Relaxed crystal structures

Ti2Cr2C3 (C2/m), no spin, relaxed in r2SCAN:
{"group": "C2/m", "cell": {"a": 10.134, "b": 2.977, "c": 5.089, "beta": 107.97}, "sites": [["Ti", "4i", 0.3849, 0, 0.1459], ["Cr", "4i", 0.1524, 0, 0.339], ["C", "2a", 0, 0, 0], ["C", "4i", 0.2422, 0, 0.7411]]}

Y2Tc2C3 (C2/m), relaxed in r2SCAN:
{"group": "C2/m", "cell": {"a": 11.607, "b": 3.326, "c": 5.708, "beta": 114.57}, "sites": [["Y", "4i", 0.3912, 0, 0.1774], ["Tc", "4i", 0.1594, 0, 0.3206], ["C", "2a", 0, 0, 0], ["C", "4i", 0.2456, 0, 0.7266]]}

Ti2Mo2C3 (C2/m), relaxed in PBEsol:
{"group": "C2/m", "cell": {"a": 9.991, "b": 3.024, "c": 5.234, "beta": 101.28}, "sites": [["Ti", "4i", 0.3749, 0, 0.1231], ["Mo", "4i", 0.1326, 0, 0.3639], ["C", "2a", 0, 0, 0], ["C", "4i", 0.2499, 0, 0.7541]]}
